Relaxed surfaces of ScZr23N32 (Pm)

Miller indices refer to the conventional cell with roughly a = 9.8 Å, b = 6.6 Å, c = 10.8 Å, beta = 90.0°. A slab's termination, or an adsorbate's site, needn't be the most stable one. Unless it was free, the lattice is the bulk crystal's, which may come from another functional.

A (100) slab (32 N, 1 Sc and 23 Zr atoms), relaxed in r2SCAN with the first 24 atoms held:
56
Lattice="6.563 0 0 0 10.8259 0 0 0 25.1224" pbc="T T F"
Zr 1.636 6.765 10.81
Zr 4.927 6.765 10.81
N 0 10.507 11.145
N 3.281 10.517 11.134
Zr 1.632 0.987 11.176
Zr 4.931 0.987 11.176
N 0 5.204 11.514
N 3.281 5.195 11.515
N 0 2.317 12.441
N 3.281 2.324 12.445
Zr 1.64 3.805 12.384
Zr 4.923 3.805 12.384
N 1.655 7.714 12.702
N 4.908 7.714 12.702
Zr 3.281 9.211 12.747
Sc 0 9.255 12.797
N 1.662 10.632 13.641
N 4.901 10.632 13.641
Zr 3.281 6.424 13.949
Zr 0 6.455 13.942
N 1.636 5.109 13.993
N 4.927 5.109 13.993
Zr 0 1.331 14.334
Zr 3.281 1.335 14.33
N 0 2.967 7.563
N 3.281 2.961 7.568
Zr 1.639 1.951 8.072
Zr 4.924 1.951 8.072
N 1.643 10.729 8.69
N 4.92 10.729 8.69
N 1.646 5.517 9.045
N 4.917 5.517 9.045
Zr 0 4.368 9.269
Zr 3.281 4.36 9.281
Zr 0 9.657 9.294
Zr 3.281 9.657 9.276
N 1.636 2.706 10.004
N 4.927 2.706 10.004
N 0 7.864 10.118
N 3.281 7.921 10.232
N 1.636 2.516 14.898
N 4.927 2.516 14.898
N 3.281 8.128 15.14
N 0 8.107 15.17
Zr 1.637 4.251 15.851
Zr 4.926 4.251 15.851
Zr 1.642 9.777 15.855
Zr 4.921 9.777 15.855
N 0 0.116 16.091
N 3.281 0.119 16.106
N 3.281 5.317 16.444
N 0 5.291 16.505
Zr 0 7.354 17.092
Zr 3.281 7.364 17.068
N 1.643 8.375 17.58
N 4.92 8.375 17.58

A (100) slab (32 N, 1 Sc and 23 Zr atoms), relaxed in r2SCAN with the first 28 atoms held:
56
Lattice="6.563 0 0 0 10.8259 0 0 0 25.1224" pbc="T T F"
N 1.643 8.375 6.292
N 4.92 8.375 6.292
Zr 0 7.354 6.781
Zr 3.281 7.364 6.804
N 0 5.291 7.368
N 3.281 5.317 7.428
N 0 0.116 7.781
N 3.281 0.119 7.766
Zr 1.637 4.251 8.022
Zr 4.926 4.251 8.022
Zr 1.642 9.777 8.017
Zr 4.921 9.777 8.017
N 0 8.107 8.703
N 3.281 8.128 8.732
N 1.636 2.516 8.974
N 4.927 2.516 8.974
Zr 0 1.331 9.538
Zr 3.281 1.335 9.543
N 1.636 5.109 9.88
N 4.927 5.109 9.88
Zr 3.281 6.424 9.923
Zr 0 6.455 9.93
N 1.662 10.632 10.231
N 4.901 10.632 10.231
Zr 3.281 9.211 11.126
Sc 0 9.255 11.075
N 1.655 7.714 11.17
N 4.908 7.714 11.17
N 0 2.257 11.509
N 3.281 2.268 11.505
Zr 1.642 3.819 11.512
Zr 4.921 3.819 11.512
N 0 5.067 12.325
N 3.281 5.062 12.314
Zr 1.629 1 12.529
Zr 4.934 1 12.529
N 0 10.524 12.795
N 3.281 10.528 12.796
Zr 1.634 6.668 13.208
Zr 4.929 6.668 13.208
N 0 7.771 13.834
N 3.281 7.812 13.753
N 1.637 2.579 13.906
N 4.926 2.579 13.906
Zr 0 4.174 14.634
Zr 3.281 4.165 14.624
Zr 0 9.607 14.63
Zr 3.281 9.608 14.643
N 1.646 5.362 14.828
N 4.917 5.362 14.828
N 1.641 10.492 15.463
N 4.922 10.492 15.463
Zr 1.639 1.758 15.824
Zr 4.924 1.758 15.824
N 0 2.796 16.319
N 3.281 2.791 16.313

A (100) slab with O added as an adsorbate (32 N, 1 O, 1 Sc and 23 Zr atoms), relaxed in r2SCAN with the first 28 atoms held:
57
Lattice="6.563 0 0 0 10.8259 0 0 0 25.1224" pbc="T T F"
N 0 2.967 6.313
N 3.281 2.961 6.318
Zr 1.639 1.951 6.822
Zr 4.924 1.951 6.822
N 1.643 10.729 7.44
N 4.92 10.729 7.44
N 1.646 5.517 7.795
N 4.917 5.517 7.795
Zr 0 4.368 8.019
Zr 3.281 4.36 8.031
Zr 0 9.657 8.044
Zr 3.281 9.657 8.026
N 1.636 2.706 8.754
N 4.927 2.706 8.754
N 0 7.864 8.868
N 3.281 7.921 8.982
Zr 1.636 6.765 9.56
Zr 4.927 6.765 9.56
Zr 1.632 0.987 9.926
Zr 4.931 0.987 9.926
N 0 10.507 9.895
N 3.281 10.517 9.884
N 0 5.204 10.264
N 3.281 5.195 10.265
Zr 1.64 3.805 11.134
Zr 4.923 3.805 11.134
N 0 2.317 11.191
N 3.281 2.324 11.195
N 1.659 7.737 11.522
N 4.904 7.737 11.522
Sc 0 9.284 11.631
Zr 3.281 9.325 11.661
N 1.647 10.601 12.389
N 4.916 10.601 12.389
Zr 0 6.499 12.48
N 1.615 5.2 12.746
N 4.948 5.2 12.746
Zr 3.282 6.482 12.718
Zr 0 1.27 13.095
N 1.519 2.668 13.289
N 5.044 2.668 13.289
Zr 3.282 1.567 13.388
N 0 8.14 13.86
N 3.282 8.345 13.88
Zr 1.714 4.231 14.633
Zr 4.849 4.231 14.633
Zr 1.626 9.774 14.623
Zr 4.937 9.774 14.623
N 3.281 0.124 14.911
N 0 0.216 14.874
N 3.281 5.662 14.86
O 3.282 3.013 15.217
N 0 5.111 15.469
Zr 0 7.25 15.739
Zr 3.282 7.45 15.812
N 1.573 8.372 16.283
N 4.99 8.372 16.283

A (100) slab with O added as an adsorbate (32 N, 1 O, 1 Sc and 23 Zr atoms), relaxed in r2SCAN with the first 28 atoms held:
57
Lattice="6.563 0 0 0 10.8259 0 0 0 25.1224" pbc="T T F"
N 1.643 8.375 6.292
N 4.92 8.375 6.292
Zr 0 7.354 6.781
Zr 3.281 7.364 6.804
N 0 5.291 7.368
N 3.281 5.317 7.428
N 0 0.116 7.781
N 3.281 0.119 7.766
Zr 1.637 4.251 8.022
Zr 4.926 4.251 8.022
Zr 1.642 9.777 8.017
Zr 4.921 9.777 8.017
N 0 8.107 8.703
N 3.281 8.128 8.732
N 1.636 2.516 8.974
N 4.927 2.516 8.974
Zr 0 1.331 9.538
Zr 3.281 1.335 9.543
N 1.636 5.109 9.88
N 4.927 5.109 9.88
Zr 3.281 6.424 9.923
Zr 0 6.455 9.93
N 1.662 10.632 10.231
N 4.901 10.632 10.231
Zr 3.281 9.211 11.126
Sc 0 9.255 11.075
N 1.655 7.714 11.17
N 4.908 7.714 11.17
N 3.296 2.314 11.506
N 6.555 2.302 11.51
Zr 1.643 3.795 11.526
Zr 4.926 3.87 11.626
N 3.258 5.117 12.343
N 0.037 5.118 12.354
Zr 1.623 0.989 12.475
Zr 4.926 1.023 12.711
N 3.258 10.585 12.746
N 0.015 10.568 12.755
Zr 1.655 6.654 13.073
N 3.17 8.05 13.274
Zr 4.933 6.967 13.374
N 0.146 8.011 13.357
N 1.645 2.689 13.821
N 4.931 2.895 13.857
Zr 0.02 4.33 14.605
Zr 3.275 4.321 14.598
Zr 3.349 9.607 14.63
Zr 6.485 9.615 14.635
N 4.907 0.216 14.857
N 4.926 5.504 14.868
N 1.654 5.59 14.853
O 4.911 8.397 15.218
N 1.639 10.499 15.458
Zr 1.647 1.811 15.706
Zr 4.929 2.008 15.799
N 0.078 2.933 16.261
N 3.219 2.932 16.258

A (20-1) slab (64 N, 2 Sc and 46 Zr atoms), relaxed in r2SCAN with the first 34 atoms held:
112
Lattice="6.563 0 0 0 23.7285 0 0 0 24.4482" pbc="T T F"
Zr 0 16.188 10.512
Zr 3.281 16.157 10.505
Sc 0 19.211 10.621
Zr 3.281 19.192 10.557
Zr 1.64 10.397 11.547
Zr 4.923 10.397 11.547
Zr 1.639 13.452 11.583
Zr 4.924 13.452 11.583
Zr 0 7.358 11.938
Zr 3.281 7.375 11.905
N 0 22.9 11.897
N 3.281 22.905 11.903
N 0 5.178 11.961
N 3.281 5.192 12.026
N 1.662 20.119 11.957
N 4.901 20.119 11.957
N 0 14.654 12.085
N 3.281 14.661 12.087
N 0 2.185 12.241
N 3.281 2.176 12.238
Zr 1.636 3.897 12.242
Zr 4.927 3.897 12.242
N 0 11.733 12.212
N 3.281 11.73 12.21
N 3.281 17.505 12.243
N 0 17.468 12.272
Zr 1.64 0.552 12.458
Zr 4.923 0.552 12.458
N 1.639 8.55 12.491
N 4.924 8.55 12.491
Zr 0 21.222 13.216
Zr 3.281 21.228 13.214
Zr 1.64 18.233 13.328
Zr 4.923 18.233 13.328
N 1.641 9.959 7.883
N 4.922 9.959 7.883
N 0 6.829 8.217
N 3.281 6.829 8.196
Zr 1.641 8.058 8.726
Zr 4.922 8.058 8.726
Zr 0 10.884 8.82
Zr 3.281 10.883 8.819
Zr 0 5.4 9.637
Zr 3.281 5.413 9.62
N 0 21.125 9.61
N 3.281 21.102 9.587
N 1.639 0.708 10.044
N 4.924 0.708 10.044
N 1.645 3.685 9.975
N 4.918 3.685 9.975
N 1.641 11.886 9.98
N 4.922 11.886 9.98
N 1.661 17.893 10.035
N 4.902 17.893 10.035
Zr 0 1.988 10.072
Zr 3.281 1.992 10.077
N 1.634 14.961 10.079
N 4.929 14.961 10.079
N 0 9.322 10.28
N 3.281 9.319 10.282
Zr 1.632 22.069 10.294
Zr 4.931 22.069 10.294
N 1.656 6.646 10.439
N 4.907 6.646 10.439
Zr 0 15.418 13.955
Zr 3.281 15.398 13.971
Zr 0 12.086 14.231
Zr 3.281 12.075 14.231
N 0 7.233 14.288
N 3.281 7.257 14.335
N 1.635 22.026 14.28
N 4.928 22.026 14.28
N 1.638 1.087 14.434
N 4.925 1.087 14.434
Sc 0 5.305 14.445
Zr 3.281 5.302 14.376
N 1.643 13.686 14.388
N 4.92 13.686 14.388
N 1.652 4.044 14.581
N 4.911 4.044 14.581
N 1.638 10.741 14.565
N 4.924 10.741 14.565
N 1.646 16.6 14.644
N 4.917 16.6 14.644
Zr 1.624 8.587 14.657
Zr 4.939 8.587 14.657
N 0 19.28 14.676
N 3.281 19.276 14.683
Zr 0 2.129 15.062
Zr 3.281 2.115 15.067
Zr 1.641 20.306 16.069
Zr 4.922 20.306 16.069
Zr 1.638 23.282 16.074
Zr 4.925 23.282 16.074
N 0 9.307 16.286
N 3.281 9.313 16.303
Zr 0 17.457 16.293
Zr 3.281 17.46 16.29
Zr 1.64 13.991 16.483
Zr 4.923 13.991 16.483
N 0 0.863 16.556
N 3.281 0.851 16.559
N 3.281 15.249 16.606
N 0 15.252 16.606
N 0 21.621 16.596
N 3.281 21.618 16.591
Zr 1.643 10.673 16.69
Zr 4.92 10.673 16.69
N 0 12.255 16.698
N 3.281 12.253 16.695
N 1.64 18.422 17.031
N 4.923 18.422 17.031

A (20-1) slab (64 N, 2 Sc and 46 Zr atoms), relaxed in r2SCAN with the first 64 atoms held:
112
Lattice="6.563 0 0 0 23.7285 0 0 0 24.4482" pbc="T T F"
N 1.64 18.422 6.168
N 4.923 18.422 6.168
Zr 1.643 10.673 6.508
Zr 4.92 10.673 6.508
N 0 12.255 6.5
N 3.281 12.253 6.504
N 0 0.863 6.642
N 3.281 0.851 6.639
N 3.281 15.249 6.593
N 0 15.252 6.592
N 0 21.621 6.602
N 3.281 21.618 6.607
Zr 1.64 13.991 6.715
Zr 4.923 13.991 6.715
N 0 9.307 6.912
N 3.281 9.313 6.895
Zr 0 17.457 6.905
Zr 3.281 17.46 6.908
Zr 1.641 20.306 7.129
Zr 4.922 20.306 7.129
Zr 1.638 23.282 7.124
Zr 4.925 23.282 7.124
Zr 0 2.129 8.136
Zr 3.281 2.115 8.132
Zr 1.624 8.587 8.541
Zr 4.939 8.587 8.541
N 0 19.28 8.522
N 3.281 19.276 8.515
N 1.652 4.044 8.617
N 4.911 4.044 8.617
N 1.638 10.741 8.634
N 4.924 10.741 8.634
N 1.646 16.6 8.554
N 4.917 16.6 8.554
N 1.638 1.087 8.764
N 4.925 1.087 8.764
Sc 0 5.305 8.753
Zr 3.281 5.302 8.822
N 1.643 13.686 8.81
N 4.92 13.686 8.81
N 0 7.233 8.91
N 3.281 7.257 8.864
N 1.635 22.026 8.918
N 4.928 22.026 8.918
Zr 0 12.086 8.967
Zr 3.281 12.075 8.968
Zr 0 15.418 9.243
Zr 3.281 15.398 9.227
Zr 1.64 18.233 9.87
Zr 4.923 18.233 9.87
Zr 0 21.222 9.982
Zr 3.281 21.228 9.984
Zr 1.64 0.552 10.74
Zr 4.923 0.552 10.74
N 1.639 8.55 10.707
N 4.924 8.55 10.707
N 0 17.468 10.926
N 0 2.185 10.957
N 3.281 2.176 10.96
Zr 1.636 3.897 10.956
Zr 4.927 3.897 10.956
N 0 11.733 10.986
N 3.281 11.73 10.988
N 3.281 17.505 10.955
N 0 5.162 10.825
N 3.281 5.188 10.845
Zr 0 7.436 11.24
N 0 14.648 11.18
N 3.281 14.654 11.178
Zr 3.281 7.516 11.328
N 1.651 20.252 11.274
N 4.912 20.252 11.274
N 0 22.966 11.267
N 3.281 22.973 11.256
Zr 1.633 10.46 11.721
Zr 4.93 10.46 11.721
Zr 1.64 13.55 11.986
Zr 4.923 13.55 11.986
N 1.639 6.558 12.695
N 4.924 6.558 12.695
Zr 3.281 19.24 12.707
Sc 0 19.263 12.686
Zr 0 16.219 12.771
Zr 3.281 16.192 12.778
Zr 1.631 22.096 12.896
Zr 4.932 22.096 12.896
N 0 9.284 12.976
N 3.281 9.259 12.965
Zr 0 1.972 13.114
Zr 3.281 1.974 13.11
N 1.64 0.698 13.165
N 4.923 0.698 13.165
N 1.644 3.676 13.196
N 4.919 3.676 13.196
N 1.66 17.949 13.192
N 4.903 17.949 13.192
N 1.635 15.053 13.333
N 4.928 15.053 13.333
N 1.643 11.836 13.367
N 4.92 11.836 13.367
Zr 0 5.372 13.508
Zr 3.281 5.372 13.512
N 3.281 21.142 13.636
N 0 21.178 13.627
Zr 1.637 7.979 14.461
Zr 4.926 7.979 14.461
Zr 0 10.779 14.487
Zr 3.281 10.775 14.485
N 0 6.744 14.96
N 3.281 6.747 14.959
N 1.644 9.829 15.39
N 4.919 9.829 15.39

A (20-1) slab with O added as an adsorbate (64 N, 1 O, 2 Sc and 46 Zr atoms), relaxed in r2SCAN with the first 56 atoms held:
113
Lattice="6.563 0 0 0 23.7285 0 0 0 24.4482" pbc="T T F"
N 1.641 9.959 6.633
N 4.922 9.959 6.633
N 3.281 6.829 6.946
N 0 6.829 6.967
Zr 1.641 8.058 7.476
Zr 4.922 8.058 7.476
Zr 0 10.884 7.57
Zr 3.281 10.883 7.569
N 3.281 21.102 8.337
Zr 0 5.4 8.387
Zr 3.281 5.413 8.37
N 0 21.125 8.36
N 1.645 3.685 8.725
N 4.918 3.685 8.725
N 1.641 11.886 8.73
N 4.922 11.886 8.73
N 1.639 0.708 8.794
N 4.924 0.708 8.794
Zr 0 1.988 8.822
Zr 3.281 1.992 8.827
N 1.634 14.961 8.829
N 4.929 14.961 8.829
N 1.661 17.893 8.785
N 4.902 17.893 8.785
N 0 9.322 9.03
N 3.281 9.319 9.032
Zr 1.632 22.069 9.044
Zr 4.931 22.069 9.044
N 1.656 6.646 9.189
N 4.907 6.646 9.189
Zr 0 16.188 9.262
Zr 3.281 16.157 9.255
Zr 3.281 19.192 9.307
Sc 0 19.211 9.371
Zr 1.64 10.397 10.297
Zr 4.923 10.397 10.297
Zr 1.639 13.452 10.333
Zr 4.924 13.452 10.333
N 0 22.9 10.647
N 0 5.178 10.711
Zr 0 7.358 10.688
Zr 3.281 7.375 10.655
N 1.662 20.119 10.707
N 4.901 20.119 10.707
N 3.281 22.905 10.653
N 3.281 5.192 10.776
N 0 14.654 10.835
N 3.281 14.661 10.837
N 0 2.185 10.991
N 3.281 2.176 10.988
Zr 1.636 3.897 10.992
Zr 4.927 3.897 10.992
N 0 11.733 10.962
N 3.281 11.73 10.96
N 0 17.468 11.022
N 3.281 17.505 10.993
Zr 1.641 0.441 11.186
Zr 4.922 0.436 11.181
N 4.934 8.588 11.294
N 1.633 8.529 11.412
Zr 1.639 18.311 12.038
Zr 4.924 18.312 12.039
Zr 0 21.225 12.06
Zr 3.282 21.227 12.055
Zr 0 15.423 12.728
Zr 3.283 15.4 12.745
N 3.398 7.196 12.895
N 6.454 7.151 12.953
Zr 0.014 12.021 13.021
Zr 3.278 12.013 13.021
N 1.636 0.997 13.148
N 4.924 1.024 13.142
N 1.645 13.691 13.127
N 4.923 13.695 13.127
N 1.637 21.998 13.068
N 4.926 22.022 13.059
N 1.638 3.856 13.197
N 1.644 10.714 13.336
N 4.93 10.734 13.336
Zr 4.938 8.521 13.36
N 1.647 16.643 13.364
N 4.918 16.643 13.364
N 3.283 19.32 13.393
N 6.562 19.322 13.387
N 4.9 3.993 13.483
Zr 3.176 5.321 13.498
Zr 1.631 8.2 13.571
Zr 3.284 2.122 13.672
Zr 6.557 2.141 13.668
Sc 0.129 5.337 13.699
O 1.718 6.171 14.655
Zr 1.643 20.331 14.842
Zr 4.921 20.328 14.845
Zr 1.636 23.373 14.839
Zr 4.924 23.369 14.841
Zr 0.001 17.445 15.023
Zr 3.282 17.446 15.019
N 3.305 9.262 15.091
N 6.556 9.261 15.089
Zr 1.64 13.944 15.221
Zr 4.925 13.946 15.216
N 3.281 0.881 15.262
N 6.561 0.898 15.259
N 0.004 15.255 15.297
N 3.282 15.251 15.296
Zr 1.65 10.585 15.395
Zr 4.928 10.6 15.447
N 0.004 12.26 15.42
N 3.29 12.255 15.419
N 3.284 21.611 15.361
N 6.561 21.617 15.361
N 1.641 18.427 15.752
N 4.923 18.427 15.755

A (20-1) slab with O added as an adsorbate (64 N, 1 O, 2 Sc and 46 Zr atoms), relaxed in r2SCAN with the first 56 atoms held:
113
Lattice="6.563 0 0 0 23.7285 0 0 0 24.4482" pbc="T T F"
N 1.641 9.959 6.633
N 4.922 9.959 6.633
N 3.281 6.829 6.946
N 0 6.829 6.967
Zr 1.641 8.058 7.476
Zr 4.922 8.058 7.476
Zr 0 10.884 7.57
Zr 3.281 10.883 7.569
N 3.281 21.102 8.337
Zr 0 5.4 8.387
Zr 3.281 5.413 8.37
N 0 21.125 8.36
N 1.645 3.685 8.725
N 4.918 3.685 8.725
N 1.641 11.886 8.73
N 4.922 11.886 8.73
N 1.639 0.708 8.794
N 4.924 0.708 8.794
Zr 0 1.988 8.822
Zr 3.281 1.992 8.827
N 1.634 14.961 8.829
N 4.929 14.961 8.829
N 1.661 17.893 8.785
N 4.902 17.893 8.785
N 0 9.322 9.03
N 3.281 9.319 9.032
Zr 1.632 22.069 9.044
Zr 4.931 22.069 9.044
N 1.656 6.646 9.189
N 4.907 6.646 9.189
Zr 0 16.188 9.262
Zr 3.281 16.157 9.255
Zr 3.281 19.192 9.307
Sc 0 19.211 9.371
Zr 1.64 10.397 10.297
Zr 4.923 10.397 10.297
Zr 1.639 13.452 10.333
Zr 4.924 13.452 10.333
N 0 22.9 10.647
N 0 5.178 10.711
Zr 0 7.358 10.688
Zr 3.281 7.375 10.655
N 1.662 20.119 10.707
N 4.901 20.119 10.707
N 3.281 22.905 10.653
N 3.281 5.192 10.776
N 0 14.654 10.835
N 3.281 14.661 10.837
N 0 2.185 10.991
N 3.281 2.176 10.988
Zr 1.636 3.897 10.992
Zr 4.927 3.897 10.992
N 0 11.733 10.962
N 3.281 11.73 10.96
N 0 17.468 11.022
N 3.281 17.505 10.993
Zr 1.658 0.467 11.253
Zr 4.905 0.467 11.253
N 1.657 8.537 11.381
N 4.906 8.537 11.381
Zr 1.638 18.327 12.039
Zr 4.925 18.327 12.039
Zr 3.281 21.249 12.046
Zr 0 21.254 12.041
Zr 0 15.445 12.713
Zr 3.281 15.428 12.729
Zr 0 12.041 13.028
Zr 3.281 12.043 13.026
N 1.637 22.036 13.05
N 4.926 22.036 13.05
N 1.541 4.001 13.15
N 5.022 4.001 13.15
Sc 0 5.301 13.113
N 0 7.266 13.123
N 1.641 13.701 13.119
N 4.922 13.701 13.119
N 1.686 1.083 13.232
N 4.877 1.083 13.232
N 3.281 7.159 13.305
N 1.644 10.737 13.36
N 4.919 10.737 13.36
N 1.646 16.649 13.359
N 4.917 16.649 13.359
N 0 19.316 13.382
N 3.281 19.312 13.384
Zr 1.648 8.498 13.489
Zr 4.915 8.498 13.489
Zr 0 2.162 13.699
Zr 3.281 5.101 13.654
Zr 3.281 2.19 14.089
Zr 1.645 20.317 14.834
Zr 4.918 20.317 14.834
Zr 1.616 23.353 14.866
Zr 4.947 23.353 14.866
Zr 0 17.457 15.021
Zr 3.281 17.459 15.019
N 0 9.357 15.149
O 3.281 3.958 15.209
N 3.281 9.381 15.186
Zr 1.64 13.993 15.212
Zr 4.923 13.993 15.212
N 0 0.898 15.291
N 0 15.291 15.3
N 3.281 15.29 15.297
N 3.281 0.723 15.433
N 0 12.325 15.431
N 3.281 12.331 15.431
N 3.281 21.547 15.353
N 0 21.612 15.351
Zr 1.643 10.675 15.485
Zr 4.92 10.675 15.485
N 1.64 18.431 15.758
N 4.923 18.431 15.758

A (20-1) slab (64 N, 2 Sc and 46 Zr atoms), relaxed in r2SCAN with the first 56 atoms held:
112
Lattice="6.563 0 0 0 23.7285 0 0 0 24.4482" pbc="T T F"
N 1.641 9.959 6.633
N 4.922 9.959 6.633
N 3.281 6.829 6.946
N 0 6.829 6.967
Zr 1.641 8.058 7.476
Zr 4.922 8.058 7.476
Zr 0 10.884 7.57
Zr 3.281 10.883 7.569
N 3.281 21.102 8.337
Zr 0 5.4 8.387
Zr 3.281 5.413 8.37
N 0 21.125 8.36
N 1.645 3.685 8.725
N 4.918 3.685 8.725
N 1.641 11.886 8.73
N 4.922 11.886 8.73
N 1.639 0.708 8.794
N 4.924 0.708 8.794
Zr 0 1.988 8.822
Zr 3.281 1.992 8.827
N 1.634 14.961 8.829
N 4.929 14.961 8.829
N 1.661 17.893 8.785
N 4.902 17.893 8.785
N 0 9.322 9.03
N 3.281 9.319 9.032
Zr 1.632 22.069 9.044
Zr 4.931 22.069 9.044
N 1.656 6.646 9.189
N 4.907 6.646 9.189
Zr 0 16.188 9.262
Zr 3.281 16.157 9.255
Zr 3.281 19.192 9.307
Sc 0 19.211 9.371
Zr 1.64 10.397 10.297
Zr 4.923 10.397 10.297
Zr 1.639 13.452 10.333
Zr 4.924 13.452 10.333
N 0 22.9 10.647
N 0 5.178 10.711
Zr 0 7.358 10.688
Zr 3.281 7.375 10.655
N 1.662 20.119 10.707
N 4.901 20.119 10.707
N 3.281 22.905 10.653
N 3.281 5.192 10.776
N 0 14.654 10.835
N 3.281 14.661 10.837
N 0 2.185 10.991
N 3.281 2.176 10.988
Zr 1.636 3.897 10.992
Zr 4.927 3.897 10.992
N 0 11.733 10.962
N 3.281 11.73 10.96
N 0 17.468 11.022
N 3.281 17.505 10.993
Zr 1.641 0.396 11.229
Zr 4.921 0.396 11.229
N 1.649 8.517 11.395
N 4.914 8.518 11.396
Zr 1.64 18.328 12.007
Zr 4.923 18.328 12.007
Zr 0 21.237 12.064
Zr 3.282 21.237 12.063
Zr 0 15.488 12.679
Zr 3.281 15.467 12.696
Zr 0 12.111 12.994
Zr 3.282 12.102 12.993
N 1.637 22.133 12.989
N 4.927 22.133 12.989
Zr 3.282 5.309 13.136
N 1.643 13.73 13.129
N 4.92 13.73 13.129
N 1.636 1.092 13.173
N 4.927 1.091 13.174
Sc 0 5.31 13.214
N 0 7.229 13.156
N 3.282 7.248 13.246
N 1.654 4.042 13.317
N 4.91 4.042 13.318
N 1.64 10.779 13.358
N 4.924 10.78 13.358
N 1.646 16.677 13.372
N 4.917 16.677 13.372
N 0 19.362 13.394
N 3.282 19.359 13.398
Zr 1.622 8.587 13.508
Zr 4.941 8.59 13.513
Zr 3.282 2.139 13.747
Zr 0 2.153 13.753
Zr 1.641 20.35 14.834
Zr 4.922 20.35 14.834
Zr 1.639 23.359 14.834
Zr 4.925 23.359 14.834
Zr 0 17.495 15.01
Zr 3.282 17.497 15.007
N 3.283 9.382 15.133
N 6.561 9.366 15.105
Zr 1.64 14.05 15.214
Zr 4.924 14.052 15.213
N 0 0.916 15.297
N 3.281 0.905 15.294
N 0 15.322 15.335
N 3.281 15.319 15.333
N 0.001 21.663 15.323
N 3.281 21.661 15.319
N 3.28 12.332 15.449
Zr 1.648 10.743 15.474
Zr 4.922 10.746 15.476
N 6.561 12.333 15.451
N 1.64 18.474 15.755
N 4.923 18.474 15.755

A (201) slab (64 N, 2 Sc and 46 Zr atoms), relaxed in r2SCAN with the first 34 atoms held:
112
Lattice="6.563 0 0 0 23.7788 0 0 0 24.4607" pbc="T T F"
Zr 0 1.417 11.088
Zr 3.281 1.412 11.1
Zr 1.636 4.442 11.225
Zr 4.927 4.442 11.225
N 3.281 15.487 11.948
Sc 0 7.529 12.014
Zr 3.281 7.468 11.986
N 0 15.481 11.952
N 1.636 0.705 12.209
N 4.927 0.705 12.209
N 1.662 9.131 12.218
N 4.901 9.131 12.218
Zr 0 10.806 12.223
Zr 3.281 10.808 12.217
N 1.652 18.693 12.231
N 4.911 18.693 12.231
N 1.639 21.617 12.349
N 4.924 21.617 12.349
N 1.636 12.123 12.429
N 4.927 12.123 12.429
N 0 3.308 12.508
N 3.281 3.3 12.513
Zr 1.639 14.31 12.521
Zr 4.924 14.31 12.521
N 1.655 6.085 12.561
N 4.908 6.085 12.561
Zr 0 17.36 12.849
Zr 3.281 20.4 12.843
Zr 3.281 17.338 12.886
Zr 0 20.413 12.878
Zr 1.64 2.39 13.877
Zr 4.923 2.39 13.877
Zr 1.632 23.103 13.933
Zr 4.931 23.103 13.933
N 0 1.574 7.406
N 3.281 1.577 7.402
N 1.65 4.778 7.83
N 4.913 4.778 7.83
Zr 3.281 17.618 7.752
Sc 0 17.665 7.762
N 1.656 19.183 7.777
N 4.907 19.183 7.777
N 1.637 7.74 7.879
N 4.926 7.74 7.879
N 1.639 22.181 7.853
N 4.924 22.181 7.853
Zr 0 20.912 7.955
Zr 3.281 20.909 7.964
Zr 1.64 0.615 8.145
Zr 4.923 0.615 8.145
N 1.665 16.219 8.233
N 4.898 16.219 8.233
Zr 0 3.468 8.366
Zr 3.281 3.459 8.363
Zr 0 6.448 8.369
Zr 3.281 6.444 8.353
Zr 1.624 8.996 9.38
Zr 4.939 8.996 9.38
Zr 0 15.59 9.711
Zr 3.281 15.552 9.75
N 1.645 2.436 9.751
N 4.918 2.436 9.751
N 0 10.953 9.82
N 3.281 10.975 9.844
N 0 23.549 9.804
N 3.281 23.547 9.808
N 3.281 17.695 9.903
N 0 7.958 10.021
N 3.281 7.987 10.001
N 0 17.683 9.957
N 0 20.638 10.047
N 0 5.117 10.107
N 3.281 5.194 10.145
Zr 1.635 12.228 10.081
Zr 4.928 12.228 10.081
N 1.637 14.155 10.138
N 4.926 14.155 10.138
N 3.281 20.641 10.061
Zr 1.63 18.996 10.189
Zr 4.933 18.996 10.189
Zr 1.641 22.333 10.453
Zr 4.922 22.333 10.453
N 0 13.574 14.005
N 3.281 13.572 14.003
Zr 0 5.312 14.128
Zr 3.281 5.282 14.148
N 1.644 16.265 14.158
N 4.919 16.265 14.158
N 3.281 7.63 14.419
Zr 1.638 8.898 14.368
Zr 4.925 8.898 14.368
N 0 10.625 14.444
N 0 21.92 14.381
N 3.281 21.927 14.362
N 0 1.121 14.458
N 3.281 1.125 14.457
N 0 7.632 14.451
N 3.281 10.629 14.462
N 0 18.835 14.461
N 3.281 18.842 14.472
N 1.633 4.308 14.844
N 4.93 4.308 14.844
Zr 1.642 12.342 14.81
Zr 4.921 12.342 14.81
Zr 1.64 17.827 15.607
Zr 4.923 17.827 15.607
Zr 0 14.995 15.708
Zr 3.281 14.996 15.708
N 1.641 13.77 16.229
N 4.922 13.77 16.229
N 0 16.904 16.554
N 3.281 16.903 16.555
